Relaxed structures from a DFT study of the gas-phase reaction Hf(N(CH3)2)3Cp + SiH3OH → Hf(N(CH3)2)2(OSiH3)Cp + HN(CH3)2; second reactant: a molecular model of a lone silanol, in its smallest model, surface modeled: silica

They can include metastable forms and fragments. Learned potentials proposed many of the starting structures.

A free molecule (9 C, 20 H, 1 Hf, 2 N, 1 O and 1 Si atoms, singlet), relaxed in ωB97X-D3(BJ):
34
pbc="F F F"
Hf 0.034 -0.13 0.184
C -0.014 -2.354 -2.22
H -0.055 -2.074 -3.292
H 0.602 -3.273 -2.149
H -1.035 -2.609 -1.905
N 0.523 -1.285 -1.415
C 1.871 -0.912 -1.827
H 2.58 -1.758 -1.741
H 2.268 -0.095 -1.196
H 1.895 -0.547 -2.872
C 0.04 2.856 0.342
H -0.92 3.412 0.308
H 0.854 3.585 0.158
H 0.172 2.489 1.376
N 0.076 1.758 -0.601
C -0.092 2.183 -1.972
H -0.051 1.316 -2.649
H 0.701 2.893 -2.281
H -1.065 2.692 -2.135
C -1.667 -1.935 0.769
H -1.469 -2.963 0.466
C -1.276 -1.343 1.991
H -0.719 -1.831 2.791
C -1.7 0.013 1.977
H -1.539 0.741 2.774
C -2.373 0.251 0.75
H -2.811 1.197 0.432
C -2.34 -0.948 -0.003
H -2.758 -1.086 -1
O 1.571 -0.132 1.448
Si 2.059 -0.049 2.989
H 3.514 0.249 3.074
H 1.803 -1.333 3.706
H 1.321 1.024 3.721

The products' complex (11 C, 27 H, 1 Hf, 3 N, 1 O and 1 Si atoms, singlet), relaxed in ωB97X-D3(BJ):
44
pbc="F F F"
Hf 0.036 -0.349 -0.037
C 0.29 2.045 -1.783
H 1.303 1.691 -1.527
H 0.244 3.13 -1.557
H 0.189 1.936 -2.883
N -0.726 1.291 -1.07
C -2.043 1.777 -1.4
H -2.261 1.681 -2.486
H -2.824 1.223 -0.859
H -2.168 2.852 -1.151
C 2.048 -2.016 -1.795
H 2.726 -1.807 -2.647
H 2.64 -1.958 -0.872
H 1.703 -3.067 -1.915
N 0.946 -1.079 -1.756
C 0.21 -1.115 -3.002
H -0.621 -0.394 -2.985
H -0.221 -2.12 -3.207
H 0.857 -0.867 -3.868
C -1.119 2.007 2.209
H -0.95 2.797 2.963
H -1.563 2.461 1.312
H -1.827 1.278 2.62
N 0.13 1.34 1.826
C 1.169 2.333 1.511
H 1.385 2.988 2.374
H 0.817 2.958 0.68
H 2.089 1.819 1.206
C -2.173 -1.507 -0.369
H -2.713 -1.284 -1.289
C -2.305 -0.824 0.867
H -2.983 0.004 1.065
C -1.407 -1.412 1.791
H -1.265 -1.121 2.832
C -0.718 -2.458 1.126
H 0.054 -3.095 1.558
C -1.194 -2.519 -0.207
H -0.848 -3.205 -0.979
O 1.818 -0.603 0.912
H 0.462 0.784 2.609
Si 2.531 -1.244 2.203
H 3.919 -0.731 2.379
H 2.591 -2.733 2.149
H 1.774 -0.887 3.452
